Relaxed structures: P21212 Pd7Se4(100) on P21/m TiS3(101)

2 cells of Pd7Se4(100) on 3 of TiS3(101), with [010] along [010]; the film is strained by +0.4% and −0.9% in the plane and +0.3% along its normal. The learned potential PET-MAD placed the film on the substrate, for up to three pairs of terminations. DFT then relaxed up to 6 Å on each side of the interface, with the rest of the substrate held and the rest of the film rigid, and the same atoms of each slab alone.

The interface (56 Pd, 108 S, 32 Se and 36 Ti atoms), relaxed in r2SCAN+rVV10:
232
Lattice="10.2085 0 0 0 10.6698 0 0 0 51.2" pbc="T T F"
S 0.853 8.018 6.598
S 4.255 8.018 6.598
S 7.658 8.018 6.598
S 2.556 0.079 6.805
S 5.959 0.079 6.805
S 9.362 0.079 6.805
S 2.557 3.167 7.627
S 5.96 3.167 7.627
S 9.362 3.167 7.627
Ti 0.853 1.342 7.923
Ti 4.256 1.342 7.923
Ti 7.659 1.342 7.923
S 0.852 6.791 8.227
S 4.255 6.791 8.227
S 7.657 6.791 8.227
Ti 2.554 8.608 8.299
Ti 5.957 8.608 8.299
Ti 9.359 8.608 8.299
S 0.853 10.007 9.386
S 4.255 10.007 9.386
S 7.658 10.007 9.386
S 2.557 2.26 9.469
S 5.96 2.26 9.469
S 9.363 2.26 9.469
S 0.85 5.128 10.714
S 4.253 5.128 10.714
S 7.655 5.128 10.714
S 2.554 7.896 10.888
S 5.957 7.896 10.888
S 9.359 7.896 10.888
S 2.552 0.507 11.937
S 5.955 0.507 11.937
S 9.358 0.507 11.937
Ti 0.851 9.359 11.889
Ti 4.254 9.359 11.889
Ti 7.656 9.359 11.889
S 0.851 3.922 12.352
S 4.254 3.922 12.352
S 7.656 3.922 12.352
Ti 2.552 5.74 12.401
Ti 5.955 5.74 12.401
Ti 9.358 5.74 12.401
S 0.851 7.191 13.419
S 4.254 7.191 13.419
S 7.656 7.191 13.419
S 2.552 9.99 13.583
S 5.955 9.99 13.583
S 9.358 9.99 13.583
S 0.851 2.246 14.791
S 4.254 2.246 14.791
S 7.656 2.246 14.791
S 2.552 5.045 14.955
S 5.955 5.045 14.955
S 9.358 5.045 14.955
Ti 0.851 6.496 15.973
Ti 4.254 6.496 15.973
Ti 7.656 6.496 15.973
S 2.552 8.314 16.021
S 5.955 8.314 16.021
S 9.358 8.314 16.021
S 0.851 1.059 16.437
S 4.254 1.059 16.437
S 7.656 1.059 16.437
Ti 2.552 2.877 16.485
Ti 5.955 2.877 16.485
Ti 9.358 2.877 16.485
S 0.851 4.328 17.503
S 4.254 4.328 17.503
S 7.656 4.328 17.503
S 2.552 7.127 17.667
S 5.955 7.127 17.667
S 9.358 7.127 17.667
S 0.851 10.053 18.875
S 4.254 10.053 18.875
S 7.656 10.053 18.875
S 2.552 2.182 19.039
S 5.955 2.182 19.039
S 9.358 2.182 19.039
Ti 0.851 3.633 20.058
Ti 4.254 3.633 20.058
Ti 7.656 3.633 20.058
S 2.552 5.451 20.106
S 5.955 5.451 20.106
S 9.358 5.451 20.106
S 0.851 8.865 20.521
S 4.254 8.865 20.521
S 7.656 8.865 20.521
Ti 2.552 0.013 20.569
Ti 5.955 0.013 20.569
Ti 9.358 0.013 20.569
S 0.851 1.465 21.587
S 4.254 1.465 21.587
S 7.656 1.465 21.587
S 2.552 4.264 21.752
S 5.955 4.264 21.752
S 9.358 4.264 21.752
S 0.851 7.189 22.959
S 4.254 7.189 22.959
S 7.656 7.189 22.959
S 2.552 9.988 23.124
S 5.955 9.988 23.124
S 9.358 9.988 23.124
Ti 0.851 0.77 24.142
Ti 4.254 0.77 24.142
Ti 7.656 0.77 24.142
S 2.552 2.587 24.19
S 5.955 2.587 24.19
S 9.358 2.587 24.19
S 0.851 6.002 24.605
S 4.254 6.002 24.605
S 7.656 6.002 24.605
Ti 2.552 7.82 24.653
Ti 5.955 7.82 24.653
Ti 9.358 7.82 24.653
S 0.855 9.293 25.639
S 4.262 9.282 25.67
S 7.655 9.282 25.654
S 2.541 1.39 25.828
S 5.956 1.374 25.829
S 9.355 1.413 25.839
S 7.63 4.18 27.197
S 2.552 7.166 27.194
S 5.955 7.158 27.159
S 9.386 7.166 27.2
S 0.784 4.279 27.266
S 4.193 3.806 27.709
S 9.355 10.457 28.139
Ti 7.71 8.614 28.154
Ti 0.873 8.694 28.156
Ti 4.242 8.651 28.184
S 2.602 10.513 28.225
S 5.972 10.463 28.335
Ti 6.05 5.234 28.725
Ti 9.372 5.032 28.757
Ti 2.251 5.014 28.882
S 7.574 3.303 29.07
S 3.479 3.035 29.499
S 4.174 6.401 29.59
S 7.696 6.53 29.749
S 0.853 6.772 29.786
S 6.07 9.111 29.885
S 2.518 9.336 29.904
S 9.382 9.478 29.948
S 0.514 4.053 30.576
Pd 4.296 4.592 31.093
Pd 4.351 9.446 31.418
Pd 9.21 0.497 31.549
Pd 9.302 5.84 31.501
Se 5.475 1.042 31.913
Pd 7.08 4.315 32.195
Pd 0.894 2.505 32.326
Se 5.623 6.271 32.276
Pd 0.981 7.648 32.251
Pd 6.967 9.793 32.264
Se 8.552 2.486 32.791
Se 8.511 7.899 32.892
Pd 3.292 0.905 33.131
Se 3.221 3.448 33.056
Pd 3.28 6.201 33.269
Se 2.985 8.733 33.271
Pd 5.606 2.608 33.722
Pd 9.811 9.708 33.833
Pd 9.68 4.407 33.873
Pd 5.438 8.058 33.87
Pd 7.621 0.789 34.294
Se 0.998 0.985 34.273
Pd 7.478 6.175 34.309
Se 0.941 6.256 34.343
Pd 2.365 4.475 35.25
Pd 2.37 9.882 35.333
Se 6.125 4.37 35.354
Se 6.159 9.787 35.392
Pd 4.606 0.908 35.706
Pd 4.593 6.194 35.746
Pd 0.432 2.702 35.974
Pd 0.432 8.035 35.979
Se 8.361 1.766 36.514
Pd 8.36 4.435 36.529
Se 8.358 7.082 36.517
Se 3.247 2.677 36.608
Se 3.253 8.005 36.632
Pd 8.368 9.769 36.569
Pd 6.084 2.696 37.165
Pd 6.084 8.031 37.165
Pd 1.922 0.859 37.459
Pd 1.922 6.194 37.459
Se 0.37 4.387 37.799
Se 0.37 9.722 37.799
Pd 4.128 4.551 37.887
Pd 4.128 9.886 37.887
Pd 9.178 0.831 38.748
Pd 9.178 6.166 38.748
Se 5.495 1.02 38.851
Se 5.495 6.355 38.851
Pd 6.992 4.492 39.178
Pd 6.992 9.827 39.178
Pd 0.914 2.666 39.472
Pd 0.914 8.001 39.472
Pd 3.202 0.936 40.048
Se 8.428 2.769 40.017
Se 3.215 3.577 40.04
Pd 3.202 6.271 40.048
Se 8.428 8.104 40.017
Se 3.215 8.912 40.04
Pd 5.492 2.696 40.656
Pd 5.492 8.031 40.656
Pd 9.72 4.576 40.945
Pd 9.72 9.911 40.945
Pd 7.523 0.967 41.332
Pd 7.523 6.302 41.332
Se 1.056 1.024 41.374
Se 1.056 6.359 41.374
Pd 2.405 4.379 42.241
Se 6.038 4.54 42.192
Pd 2.405 9.714 42.241
Se 6.038 9.875 42.192
Pd 4.395 0.868 42.636
Pd 4.395 6.202 42.636
Pd 0.316 2.83 42.968
Pd 0.316 8.165 42.968
Pd 8.273 4.607 43.439
Pd 8.273 9.941 43.439
Se 8.26 1.81 43.572
Se 8.26 7.145 43.572
Pd 5.997 2.685 43.733
Pd 5.997 8.02 43.733
Se 3.452 2.777 43.822
Se 3.452 8.112 43.822
Pd 1.843 0.909 44.076
Pd 1.843 6.244 44.076
Se 0.21 4.567 44.638
Se 0.21 9.902 44.638

The strained slab of P21212 Pd7Se4(100) alone (56 Pd and 32 Se atoms), relaxed in r2SCAN+rVV10:
88
Lattice="10.2085 0 0 0 10.6698 0 0 0 26.88" pbc="T T F"
Pd 4.575 4.072 6.821
Pd 4.607 9.304 6.814
Se 5.281 1.056 7.094
Se 5.268 6.47 7.093
Pd 9.334 6.172 7.547
Pd 9.313 0.85 7.564
Pd 7.009 4.792 7.683
Pd 7.019 10.079 7.705
Pd 1.052 2.593 8.162
Pd 1.054 7.929 8.174
Se 8.268 2.802 8.409
Se 8.306 8.115 8.432
Pd 3.317 0.778 8.629
Pd 3.305 6.134 8.633
Se 3.223 3.528 8.693
Se 3.227 8.865 8.707
Pd 5.64 2.614 9.007
Pd 5.645 7.948 9.056
Pd 9.707 4.395 9.52
Pd 9.719 9.736 9.527
Se 1.02 0.901 9.877
Pd 7.566 0.87 9.912
Se 1.018 6.223 9.883
Pd 7.571 6.199 9.914
Se 6.196 4.316 10.784
Se 6.204 9.657 10.8
Pd 2.487 4.507 10.853
Pd 2.479 9.849 10.858
Pd 4.716 0.854 11.154
Pd 4.714 6.186 11.156
Pd 0.495 2.694 11.501
Pd 0.494 8.026 11.501
Se 8.395 1.777 12.084
Se 3.358 2.621 12.123
Pd 8.37 4.418 12.078
Se 8.396 7.11 12.086
Se 3.356 7.957 12.124
Pd 8.373 9.755 12.081
Pd 6.118 2.691 12.675
Pd 6.118 8.026 12.675
Pd 1.955 0.855 12.969
Pd 1.955 6.189 12.969
Se 0.404 4.383 13.309
Se 0.404 9.717 13.309
Pd 4.162 4.547 13.397
Pd 4.162 9.882 13.397
Pd 9.211 0.827 14.258
Pd 9.211 6.162 14.258
Se 5.528 1.015 14.361
Se 5.528 6.35 14.361
Pd 7.025 4.487 14.688
Pd 7.025 9.822 14.688
Pd 0.947 2.661 14.982
Pd 0.947 7.996 14.982
Se 8.462 2.764 15.527
Se 8.462 8.099 15.527
Pd 3.235 0.931 15.558
Se 3.248 3.572 15.55
Pd 3.235 6.266 15.558
Se 3.248 8.907 15.55
Pd 5.526 2.692 16.166
Pd 5.526 8.026 16.166
Pd 9.753 4.571 16.455
Pd 9.753 9.906 16.455
Pd 7.557 0.962 16.842
Pd 7.557 6.297 16.842
Se 1.089 1.019 16.884
Se 1.089 6.354 16.884
Se 6.071 4.535 17.702
Se 6.071 9.87 17.702
Pd 2.438 4.374 17.751
Pd 2.438 9.709 17.751
Pd 4.428 0.863 18.146
Pd 4.428 6.198 18.146
Pd 0.35 2.825 18.478
Pd 0.35 8.16 18.478
Pd 8.306 4.602 18.949
Pd 8.306 9.937 18.949
Se 8.294 1.806 19.081
Se 8.294 7.14 19.081
Pd 6.031 2.68 19.242
Pd 6.031 8.015 19.242
Se 3.485 2.772 19.332
Se 3.485 8.107 19.332
Pd 1.876 0.904 19.586
Pd 1.876 6.239 19.586
Se 0.244 4.562 20.148
Se 0.244 9.897 20.148

The interface (56 Pd, 108 S, 32 Se and 36 Ti atoms), relaxed in r2SCAN+rVV10:
232
Lattice="10.2085 0 0 0 10.6698 0 0 0 51.2" pbc="T T F"
S 0.853 8.018 6.715
S 4.255 8.018 6.715
S 7.658 8.018 6.715
S 2.556 0.079 6.923
S 5.959 0.079 6.923
S 9.362 0.079 6.923
S 2.557 3.167 7.745
S 5.96 3.167 7.745
S 9.362 3.167 7.745
Ti 0.853 1.342 8.04
Ti 4.256 1.342 8.04
Ti 7.659 1.342 8.04
S 0.852 6.791 8.345
S 4.255 6.791 8.345
S 7.657 6.791 8.345
Ti 2.554 8.608 8.417
Ti 5.957 8.608 8.417
Ti 9.359 8.608 8.417
S 0.853 10.007 9.503
S 4.255 10.007 9.503
S 7.658 10.007 9.503
S 2.557 2.26 9.587
S 5.96 2.26 9.587
S 9.363 2.26 9.587
S 0.85 5.128 10.832
S 4.253 5.128 10.832
S 7.655 5.128 10.832
S 2.554 7.896 11.006
S 5.957 7.896 11.006
S 9.359 7.896 11.006
Ti 0.851 9.359 12.007
Ti 4.254 9.359 12.007
Ti 7.656 9.359 12.007
S 2.552 0.507 12.055
S 5.955 0.507 12.055
S 9.358 0.507 12.055
S 0.851 3.922 12.47
S 4.254 3.922 12.47
S 7.656 3.922 12.47
Ti 2.552 5.74 12.518
Ti 5.955 5.74 12.518
Ti 9.358 5.74 12.518
S 0.851 7.191 13.537
S 4.254 7.191 13.537
S 7.656 7.191 13.537
S 2.552 9.99 13.701
S 5.955 9.99 13.701
S 9.358 9.99 13.701
S 0.851 2.246 14.909
S 4.254 2.246 14.909
S 7.656 2.246 14.909
S 2.552 5.045 15.073
S 5.955 5.045 15.073
S 9.358 5.045 15.073
Ti 0.851 6.496 16.091
Ti 4.254 6.496 16.091
Ti 7.656 6.496 16.091
S 2.552 8.314 16.139
S 5.955 8.314 16.139
S 9.358 8.314 16.139
S 0.851 1.059 16.555
S 4.254 1.059 16.555
S 7.656 1.059 16.555
Ti 2.552 2.877 16.603
Ti 5.955 2.877 16.603
Ti 9.358 2.877 16.603
S 0.851 4.328 17.621
S 4.254 4.328 17.621
S 7.656 4.328 17.621
S 2.552 7.127 17.785
S 5.955 7.127 17.785
S 9.358 7.127 17.785
S 0.851 10.053 18.993
S 4.254 10.053 18.993
S 7.656 10.053 18.993
S 2.552 2.182 19.157
S 5.955 2.182 19.157
S 9.358 2.182 19.157
Ti 0.851 3.633 20.175
Ti 4.254 3.633 20.175
Ti 7.656 3.633 20.175
S 2.552 5.451 20.224
S 5.955 5.451 20.224
S 9.358 5.451 20.224
S 0.851 8.865 20.639
S 4.254 8.865 20.639
S 7.656 8.865 20.639
Ti 2.552 0.013 20.687
Ti 5.955 0.013 20.687
Ti 9.358 0.013 20.687
S 0.851 1.465 21.705
S 4.254 1.465 21.705
S 7.656 1.465 21.705
S 2.552 4.264 21.87
S 5.955 4.264 21.87
S 9.358 4.264 21.87
S 0.851 7.189 23.077
S 4.254 7.189 23.077
S 7.656 7.189 23.077
S 2.552 9.988 23.242
S 5.955 9.988 23.242
S 9.358 9.988 23.242
Ti 0.851 0.77 24.26
Ti 4.254 0.77 24.26
Ti 7.656 0.77 24.26
S 2.552 2.587 24.308
S 5.955 2.587 24.308
S 9.358 2.587 24.308
S 0.851 6.002 24.723
S 4.254 6.002 24.723
S 7.656 6.002 24.723
Ti 2.552 7.82 24.771
Ti 5.955 7.82 24.771
Ti 9.358 7.82 24.771
S 0.848 9.279 25.78
S 4.258 9.28 25.781
S 7.658 9.282 25.775
S 2.552 1.404 25.958
S 5.962 1.384 25.951
S 9.362 1.398 25.952
S 0.91 4.404 27.185
S 4.29 4.111 27.287
S 7.784 4.194 27.348
S 5.959 7.133 27.288
S 2.548 7.151 27.331
S 9.383 7.153 27.342
Ti 0.848 8.634 28.33
Ti 4.245 8.605 28.285
Ti 7.696 8.65 28.262
S 2.541 10.413 28.306
S 9.369 10.477 28.334
S 5.948 10.443 28.413
Ti 2.531 4.955 28.839
Ti 5.983 4.995 28.814
Ti 9.637 4.91 28.861
S 4.311 3.215 29.165
S 7.769 3.249 29.184
S 7.77 6.484 29.7
S 4.324 6.426 29.767
S 0.931 6.545 29.935
S 1.026 3.402 29.968
S 5.955 9.097 29.958
S 9.35 9.278 29.985
S 2.565 9.436 30.141
Pd 3.123 0.666 31.451
Se 7.121 1.137 31.583
Pd 2.85 6.313 31.566
Pd 5.234 4.581 31.744
Se 7.12 6.122 31.884
Pd 5.524 10.034 32.015
Pd 1.146 2.545 32.116
Pd 1.003 8.165 32.22
Se 3.976 2.622 32.619
Se 9.165 3.552 32.864
Se 4.085 8.101 32.861
Pd 9.108 0.934 32.979
Pd 9.283 6.215 32.989
Se 9.081 9.054 33.038
Pd 6.725 2.753 33.287
Pd 6.797 8.016 33.396
Pd 2.666 4.357 33.678
Pd 2.669 9.829 33.721
Se 1.318 6.331 33.97
Pd 4.861 0.835 34.1
Se 1.192 1.025 34.071
Pd 4.835 6.13 34.101
Pd 10.028 4.495 35.005
Se 6.255 4.371 35.071
Se 6.252 9.725 35.085
Pd 10.003 9.873 35.108
Pd 7.745 0.922 35.408
Pd 7.772 6.22 35.422
Pd 1.776 8.042 35.705
Pd 1.755 2.71 35.752
Se 4.043 1.788 36.305
Pd 4.037 4.438 36.297
Se 4.047 7.087 36.309
Pd 4.044 9.771 36.31
Se 9.117 2.685 36.351
Se 9.117 8.001 36.359
Pd 6.322 2.717 36.908
Pd 6.322 8.052 36.908
Pd 0.268 0.882 37.198
Pd 0.268 6.217 37.198
Se 1.814 4.406 37.535
Se 1.814 9.741 37.535
Pd 8.271 4.576 37.627
Pd 8.271 9.911 37.627
Pd 3.215 0.847 38.485
Pd 3.215 6.182 38.485
Se 6.899 1.037 38.595
Se 6.899 6.372 38.595
Pd 5.398 4.511 38.918
Pd 5.398 9.845 38.918
Pd 1.276 2.686 39.212
Pd 1.276 8.021 39.212
Pd 9.195 0.97 39.776
Se 3.962 2.782 39.768
Se 9.205 3.63 39.796
Pd 9.195 6.305 39.776
Se 3.962 8.117 39.768
Se 9.205 8.965 39.796
Pd 6.903 2.736 40.369
Pd 6.903 8.071 40.369
Pd 2.671 4.585 40.713
Pd 2.671 9.919 40.713
Pd 4.883 0.968 41.075
Se 1.142 1.052 41.101
Pd 4.883 6.303 41.075
Se 1.142 6.387 41.101
Pd 10.02 4.446 41.995
Se 6.317 4.5 41.961
Se 6.317 9.835 41.961
Pd 10.02 9.781 41.995
Pd 7.882 0.949 42.244
Pd 7.882 6.284 42.244
Pd 1.835 2.779 42.777
Pd 1.835 8.114 42.777
Pd 4.101 4.587 43.206
Pd 4.101 9.922 43.206
Se 4.143 1.792 43.311
Se 4.143 7.126 43.311
Se 9.051 2.662 43.525
Se 9.051 7.997 43.525
Pd 6.39 2.73 43.624
Pd 6.39 8.065 43.624
Pd 0.417 0.823 44.008
Pd 0.417 6.158 44.008
Pd 8.311 4.768 44.385
Pd 8.311 10.103 44.385
Se 2.027 4.454 44.505
Se 2.027 9.788 44.505

The strained slab of P21212 Pd7Se4(100) alone (56 Pd and 32 Se atoms), relaxed in r2SCAN+rVV10:
88
Lattice="10.2085 0 0 0 10.6698 0 0 0 25.92" pbc="T T F"
Se 7.126 1.078 6.441
Se 7.125 6.411 6.442
Pd 3.124 0.825 6.733
Pd 3.121 6.162 6.739
Pd 5.492 4.717 6.907
Pd 5.496 10.052 6.906
Pd 1.157 2.644 7.335
Pd 1.154 7.982 7.335
Se 4.097 2.809 7.574
Se 4.099 8.146 7.575
Se 9.173 3.671 7.726
Se 9.171 9.008 7.725
Pd 9.112 0.852 7.838
Pd 9.112 6.185 7.838
Pd 6.842 2.732 8.188
Pd 6.842 8.066 8.189
Pd 2.722 4.417 8.711
Pd 2.722 9.754 8.71
Se 1.206 0.928 9.013
Pd 4.923 0.914 9.027
Pd 4.923 6.249 9.028
Se 1.207 6.263 9.011
Pd 9.954 4.497 9.945
Pd 9.952 9.832 9.945
Se 6.269 4.375 9.966
Se 6.27 9.71 9.966
Pd 7.752 0.907 10.309
Pd 7.752 6.241 10.309
Pd 1.739 2.697 10.646
Pd 1.739 8.032 10.645
Se 4.049 1.794 11.201
Pd 4.072 4.455 11.211
Se 4.048 7.129 11.202
Pd 4.072 9.79 11.211
Se 9.098 2.663 11.266
Se 9.098 7.998 11.266
Pd 6.321 2.715 11.81
Pd 6.321 8.05 11.81
Pd 0.267 0.88 12.101
Pd 0.267 6.215 12.101
Se 1.814 4.404 12.438
Se 1.814 9.739 12.438
Pd 8.27 4.575 12.53
Pd 8.27 9.91 12.53
Pd 3.215 0.846 13.388
Pd 3.215 6.181 13.388
Se 6.898 1.035 13.498
Se 6.898 6.37 13.498
Pd 5.398 4.509 13.82
Pd 5.398 9.844 13.82
Pd 1.276 2.685 14.114
Pd 1.276 8.02 14.114
Pd 9.195 0.969 14.678
Se 3.961 2.78 14.671
Se 9.204 3.628 14.699
Pd 9.195 6.304 14.678
Se 3.961 8.115 14.671
Se 9.204 8.963 14.699
Pd 6.902 2.735 15.271
Pd 6.902 8.07 15.271
Pd 2.67 4.583 15.615
Pd 2.67 9.918 15.615
Pd 4.883 0.967 15.978
Se 1.141 1.051 16.004
Pd 4.883 6.302 15.978
Se 1.141 6.386 16.004
Pd 10.02 4.445 16.897
Se 6.316 4.499 16.864
Se 6.316 9.834 16.864
Pd 10.02 9.78 16.897
Pd 7.881 0.947 17.146
Pd 7.881 6.282 17.146
Pd 1.835 2.778 17.679
Pd 1.835 8.113 17.679
Pd 4.101 4.586 18.108
Pd 4.101 9.921 18.108
Se 4.143 1.79 18.213
Se 4.143 7.125 18.213
Se 9.05 2.661 18.428
Se 9.05 7.996 18.428
Pd 6.389 2.729 18.527
Pd 6.389 8.063 18.527
Pd 0.417 0.822 18.911
Pd 0.417 6.156 18.911
Pd 8.311 4.767 19.288
Pd 8.311 10.101 19.288
Se 2.026 4.452 19.407
Se 2.026 9.787 19.407

The interface (56 Pd, 108 S, 32 Se and 36 Ti atoms), relaxed in r2SCAN+rVV10:
232
Lattice="10.2085 0 0 0 10.6698 0 0 0 56" pbc="T T F"
S 0.852 8.312 7.336
S 4.255 8.312 7.336
S 7.658 8.312 7.336
S 0.851 6.827 8.75
S 4.254 6.827 8.75
S 7.657 6.827 8.75
Ti 2.554 8.596 9.151
Ti 5.956 8.596 9.151
Ti 9.359 8.596 9.151
S 0.852 10.064 9.981
S 4.254 10.064 9.981
S 7.657 10.064 9.981
S 0.846 5.111 11.289
S 4.249 5.111 11.289
S 7.652 5.111 11.289
S 2.553 7.864 11.522
S 5.955 7.864 11.522
S 9.358 7.864 11.522
S 2.552 0.485 12.487
S 5.955 0.485 12.487
S 9.358 0.485 12.487
Ti 0.849 9.354 12.481
Ti 4.252 9.354 12.481
Ti 7.655 9.354 12.481
S 0.855 3.904 12.925
S 4.258 3.904 12.925
S 7.66 3.904 12.925
Ti 2.552 5.718 12.996
Ti 5.955 5.718 12.996
Ti 9.357 5.718 12.996
S 0.852 7.164 14.019
S 4.255 7.164 14.019
S 7.658 7.164 14.019
S 2.552 9.99 14.162
S 5.955 9.99 14.162
S 9.358 9.99 14.162
S 0.851 2.246 15.37
S 4.254 2.246 15.37
S 7.656 2.246 15.37
S 2.552 5.045 15.534
S 5.955 5.045 15.534
S 9.358 5.045 15.534
Ti 0.851 6.496 16.552
Ti 4.254 6.496 16.552
Ti 7.656 6.496 16.552
S 2.552 8.314 16.601
S 5.955 8.314 16.601
S 9.358 8.314 16.601
S 0.851 1.059 17.016
S 4.254 1.059 17.016
S 7.656 1.059 17.016
Ti 2.552 2.877 17.064
Ti 5.955 2.877 17.064
Ti 9.358 2.877 17.064
S 0.851 4.328 18.082
S 4.254 4.328 18.082
S 7.656 4.328 18.082
S 2.552 7.127 18.247
S 5.955 7.127 18.247
S 9.358 7.127 18.247
S 0.851 10.053 19.454
S 4.254 10.053 19.454
S 7.656 10.053 19.454
S 2.552 2.182 19.619
S 5.955 2.182 19.619
S 9.358 2.182 19.619
Ti 0.851 3.633 20.637
Ti 4.254 3.633 20.637
Ti 7.656 3.633 20.637
S 2.552 5.451 20.685
S 5.955 5.451 20.685
S 9.358 5.451 20.685
Ti 2.552 0.013 21.148
Ti 5.955 0.013 21.148
Ti 9.358 0.013 21.148
S 0.851 8.865 21.1
S 4.254 8.865 21.1
S 7.656 8.865 21.1
S 0.851 1.465 22.167
S 4.254 1.465 22.167
S 7.656 1.465 22.167
S 2.552 4.264 22.331
S 5.955 4.264 22.331
S 9.358 4.264 22.331
S 0.851 7.189 23.538
S 4.254 7.189 23.538
S 7.656 7.189 23.538
S 2.552 9.988 23.703
S 5.955 9.988 23.703
S 9.358 9.988 23.703
Ti 0.851 0.77 24.721
Ti 4.254 0.77 24.721
Ti 7.656 0.77 24.721
S 2.552 2.587 24.769
S 5.955 2.587 24.769
S 9.358 2.587 24.769
S 0.851 6.002 25.184
S 4.254 6.002 25.184
S 7.656 6.002 25.184
Ti 2.552 7.82 25.233
Ti 5.955 7.82 25.233
Ti 9.358 7.82 25.233
S 0.851 9.271 26.251
S 4.254 9.271 26.251
S 7.656 9.271 26.251
S 2.552 1.4 26.415
S 5.955 1.4 26.415
S 9.358 1.4 26.415
S 4.245 4.291 27.521
S 0.837 4.271 27.584
S 7.682 4.269 27.569
S 2.554 7.129 27.765
S 5.953 7.13 27.758
S 9.358 7.124 27.777
Ti 0.856 8.573 28.809
Ti 4.254 8.569 28.82
Ti 7.649 8.576 28.807
S 2.554 10.374 28.884
S 5.951 10.372 28.857
S 9.357 10.382 28.894
S 4.256 3.099 29.176
S 7.662 3.115 29.25
Ti 2.57 4.913 29.229
Ti 5.941 4.92 29.2
S 0.844 3.111 29.26
Ti 9.359 4.912 29.29
S 7.63 6.387 30.245
S 0.874 6.39 30.259
S 4.256 6.384 30.276
S 2.55 9.166 30.536
S 5.959 9.195 30.532
S 9.357 9.158 30.524
S 2.597 4.144 31.638
S 5.915 4.153 31.6
S 9.344 4.11 31.799
Ti 0.903 5.524 32.579
Ti 7.504 5.575 32.593
Ti 4.241 5.544 32.773
S 9.361 7.277 32.929
S 5.95 7.368 33.037
S 2.575 7.338 33.137
S 9.332 5.792 34.34
S 5.809 4.534 34.35
S 2.459 4.747 34.523
Pd 6.28 6.645 35.25
Pd 2.507 6.872 35.4
Se 8.07 8.569 35.773
Se 8.454 2.705 35.879
Pd 7.437 0.466 36.042
Pd 2.006 2.988 35.99
Pd 3.539 9.193 36.235
Pd 4.283 4.678 36.305
Pd 10.141 1.085 36.423
Pd 9.77 6.735 36.365
Se 1.245 9.71 36.797
Se 5.201 0.382 36.901
Pd 6.302 2.808 37.182
Pd 6.098 8.698 37.218
Se 0.865 4.7 37.251
Se 6.324 5.463 37.375
Pd 8.593 4.462 37.69
Pd 2.521 0.918 37.811
Pd 8.737 9.727 37.869
Pd 2.512 6.258 38.039
Se 3.88 2.963 38.258
Pd 0.477 8.014 38.448
Se 3.986 8.153 38.426
Pd 0.393 2.665 38.525
Pd 5.278 1.155 39.273
Se 9.192 0.853 39.425
Se 9.133 6.294 39.386
Pd 5.383 6.402 39.411
Pd 7.653 2.69 39.743
Pd 7.581 8.126 39.751
Pd 3.446 4.561 40.088
Pd 3.446 9.93 40.061
Se 6.223 9.937 40.595
Pd 1.175 0.955 40.651
Se 1.159 3.669 40.66
Se 6.317 4.506 40.68
Pd 1.14 6.303 40.654
Se 1.195 9.007 40.653
Pd 9.094 4.568 41.237
Pd 9.094 9.903 41.237
Pd 4.932 2.732 41.531
Pd 4.932 8.067 41.531
Se 3.38 0.925 41.871
Se 3.38 6.26 41.871
Pd 7.138 1.089 41.959
Pd 7.138 6.424 41.959
Pd 1.979 2.704 42.82
Pd 1.979 8.039 42.82
Se 8.505 2.893 42.922
Se 8.505 8.228 42.922
Pd 10.002 1.029 43.249
Pd 10.002 6.364 43.249
Pd 3.924 4.538 43.544
Pd 3.924 9.873 43.544
Se 6.224 0.114 44.112
Pd 6.212 2.808 44.12
Se 1.23 4.641 44.089
Se 6.224 5.449 44.112
Pd 6.212 8.143 44.12
Se 1.23 9.976 44.089
Pd 8.502 4.569 44.728
Pd 8.502 9.904 44.728
Pd 2.521 1.113 45.017
Pd 2.521 6.448 45.017
Pd 0.325 2.839 45.403
Se 4.066 2.896 45.446
Pd 0.325 8.174 45.403
Se 4.066 8.231 45.446
Pd 5.415 0.917 46.313
Se 9.048 1.077 46.263
Pd 5.415 6.252 46.313
Se 9.048 6.412 46.263
Pd 7.405 2.74 46.707
Pd 7.405 8.075 46.707
Pd 3.326 4.702 47.04
Pd 3.326 10.037 47.04
Pd 1.074 1.144 47.511
Pd 1.074 6.479 47.511
Se 1.062 3.683 47.643
Se 1.062 9.018 47.643
Pd 9.007 4.557 47.804
Pd 9.007 9.892 47.804
Se 6.462 4.65 47.893
Se 6.462 9.985 47.893
Pd 4.853 2.781 48.148
Pd 4.853 8.116 48.148
Se 3.22 1.105 48.709
Se 3.22 6.44 48.709
